Relaxed crystal structures

Li3Ga2AlO6 (C2/m), relaxed in r2SCAN:
{"group": "C2/m", "cell": {"a": 4.976, "b": 8.618, "c": 5.057, "beta": 109.16}, "sites": [["Al", "2b", 0, 0.5, 0], ["Ga", "4g", 0, 0.1667, 0], ["Li", "2c", 0, 0, 0.5], ["Li", "4h", 0, 0.6651, 0.5], ["O", "4i", 0.2503, 0, 0.2203], ["O", "8j", 0.2354, 0.3383, 0.2217]]}

Ga4B6O15 (R3), relaxed in r2SCAN:
{"group": "R3", "cell": {"a": 11.853, "c": 6.572}, "sites": [["Ga", "3a", 0, 0, 0], ["Ga", "9b", 0.2293, -0.0283, 0.0593], ["B", "9b", 0.1832, 0.1384, 0.3174], ["B", "9b", 0.1962, 0.0582, 0.6573], ["O", "9b", 0.099, 0.1528, 0.1887], ["O", "9b", 0.2855, 0.1301, 0.2339], ["O", "9b", 0.279, 0.0174, 0.5961], ["O", "9b", 0.1541, 0.0341, 0.8557], ["O", "9b", 0.1614, 0.1277, 0.5264]]}

Ga5Al(BO3)6 (P-1), relaxed in r2SCAN:
{"group": "P-1", "cell": {"a": 5.393, "b": 7.059, "c": 7.889, "alpha": 111.87, "beta": 75.89, "gamma": 77.34}, "sites": [["Al", "1a", 0, 0, 0], ["Ga", "1c", 0, 0.5, 0], ["Ga", "2i", 0.333, 0.6662, 0.3336], ["Ga", "2i", 0.3338, 0.166, 0.3331], ["B", "2i", 0.5031, 0.2484, 0.0001], ["B", "2i", 0.8342, 0.9167, 0.3311], ["B", "2i", 0.1663, 0.5866, 0.6688], ["O", "2i", 0.397, 0.35, 0.2013], ["O", "2i", 0.4014, 0.3481, 0.8989], ["O", "2i", 0.7082, 0.0489, 0.902], ["O", "2i", 0.732, 0.0172, 0.5327], ["O", "2i", 0.7394, 0.0168, 0.2279], ["O", "2i", 0.0335, 0.7143, 0.2325], ["O", "2i", 0.0676, 0.6916, 0.8702], ["O", "2i", 0.0654, 0.6843, 0.5662], ["O", "2i", 0.3663, 0.3843, 0.5681]]}

ScGa5(BO3)6 (P-1), relaxed in r2SCAN:
{"group": "P-1", "cell": {"a": 5.488, "b": 7.16, "c": 7.974, "alpha": 111.8, "beta": 75.98, "gamma": 76.83}, "sites": [["Sc", "1a", 0, 0, 0], ["Ga", "1c", 0, 0.5, 0], ["Ga", "2i", 0.3335, 0.6666, 0.3328], ["Ga", "2i", 0.3342, 0.1661, 0.3337], ["B", "2i", 0.4935, 0.2519, -0.0012], ["B", "2i", 0.8299, 0.9168, 0.3382], ["B", "2i", 0.1651, 0.5759, 0.6631], ["O", "2i", 0.4048, 0.3503, 0.199], ["O", "2i", 0.3964, 0.3554, 0.9009], ["O", "2i", 0.6859, 0.0496, 0.8974], ["O", "2i", 0.7354, 0.0178, 0.5371], ["O", "2i", 0.7233, 0.0143, 0.2402], ["O", "2i", 0.0346, 0.7192, 0.2344], ["O", "2i", 0.0595, 0.6712, 0.8619], ["O", "2i", 0.0669, 0.6818, 0.5665], ["O", "2i", 0.37, 0.3792, 0.5627]]}

Ga5Al7O18 (P1), relaxed in r2SCAN:
{"group": "P1", "cell": {"a": 5.215, "b": 7.123, "c": 8.403, "alpha": 113.15, "beta": 74.41, "gamma": 84.34}, "sites": [["Al", "1a", 0.71, 0.355, 0], ["Ga", "1a", 0.0507, 0.0254, 0.3344], ["Ga", "1a", 0.3846, 0.693, 0.6671], ["Ga", "1a", 0.2875, 0.642, 0.0005], ["Ga", "1a", 0.6183, 0.3097, 0.3327], ["Ga", "1a", 0.9512, 0.9774, 0.6683], ["Al", "1a", 0.2989, 0.1531, 0.0014], ["Al", "1a", 0.6363, 0.8163, 0.3316], ["Al", "1a", 0.9701, 0.4842, 0.6685], ["Al", "1a", 0.7008, 0.8502, -0.0001], ["Al", "1a", 0.0331, 0.5171, 0.3331], ["Al", "1a", 0.3666, 0.184, 0.6686], ["O", "1a", 0.3923, 0.3573, 0.2005], ["O", "1a", 0.7233, 0.022, 0.5373], ["O", "1a", 0.0582, 0.6894, 0.8706], ["O", "1a", 0.6152, 0.6488, 0.7968], ["O", "1a", 0.2803, 0.9809, 0.4646], ["O", "1a", 0.9418, 0.3168, 0.126], ["O", "1a", 0.4096, 0.3444, 0.8936], ["O", "1a", 0.732, 0.0111, 0.2267], ["O", "1a", 0.0665, 0.6786, 0.5606], ["O", "1a", 0.6098, 0.6482, 0.1033], ["O", "1a", 0.2726, 0.991, 0.7742], ["O", "1a", 0.9384, 0.3237, 0.4394], ["O", "1a", 0.7014, 0.0513, 0.9075], ["O", "1a", 0.034, 0.7124, 0.2373], ["O", "1a", 0.3659, 0.3775, 0.5705], ["O", "1a", 0.3045, 0.958, 0.0977], ["O", "1a", 0.9661, 0.2944, 0.7723], ["O", "1a", 0.6371, 0.6237, 0.4304]]}

Ga5Al(BO3)6 (P-3), relaxed in r2SCAN:
{"group": "P-3", "cell": {"a": 4.554, "c": 28.256}, "sites": [["Ga", "1a", 0, 0, 0], ["Al", "2d", "1/3", "2/3", 0.082], ["Ga", "2d", "2/3", "1/3", 0.1638], ["Ga", "2c", 0, 0, 0.248], ["Ga", "2d", "1/3", "2/3", 0.332], ["Ga", "2d", "2/3", "1/3", 0.416], ["Ga", "1b", 0, 0, 0.5], ["B", "2d", "2/3", "1/3", 0.0418], ["B", "2c", 0, 0, 0.1221], ["B", "2d", "1/3", "2/3", 0.206], ["B", "2d", "2/3", "1/3", 0.29], ["B", "2c", 0, 0, 0.374], ["B", "2d", "1/3", "2/3", 0.458], ["O", "6g", 0.3685, 0.3429, 0.0419], ["O", "6g", 0.2978, -0.0101, 0.1221], ["O", "6g", 0.0311, 0.6661, 0.206], ["O", "6g", 0.9685, 0.3333, 0.29], ["O", "6g", 0.6982, 0, 0.374], ["O", "6g", 0.6351, 0.6667, 0.458]]}

Ga5Al(BO3)6 (P-1), relaxed in r2SCAN:
{"group": "P-1", "cell": {"a": 11.525, "b": 5.392, "c": 5.393, "alpha": 49.95, "beta": 82.3, "gamma": 82.31}, "sites": [["Al", "1a", 0, 0, 0], ["Ga", "1d", 0.5, 0, 0], ["Ga", "2i", 0.3329, 0.3335, 0.3337], ["Ga", "2i", 0.1644, 0.6662, 0.6679], ["B", "2i", 0.0825, 0.3355, 0.3359], ["B", "2i", 0.4159, 0.6664, 0.6668], ["B", "2i", 0.7522, 0.0004, -0.0003], ["O", "2i", 0.1831, 0.1346, 0.4293], ["O", "2i", 0.0802, 0.6405, 0.0351], ["O", "2i", 0.9838, 0.2272, 0.5455], ["O", "2i", 0.5166, 0.4653, 0.7677], ["O", "2i", 0.4166, 0.9683, 0.3653], ["O", "2i", 0.3149, 0.5665, 0.8673], ["O", "2i", 0.8545, 0.8045, 0.0996], ["O", "2i", 0.7506, 0.3018, 0.697], ["O", "2i", 0.6513, 0.8987, 0.2004]]}
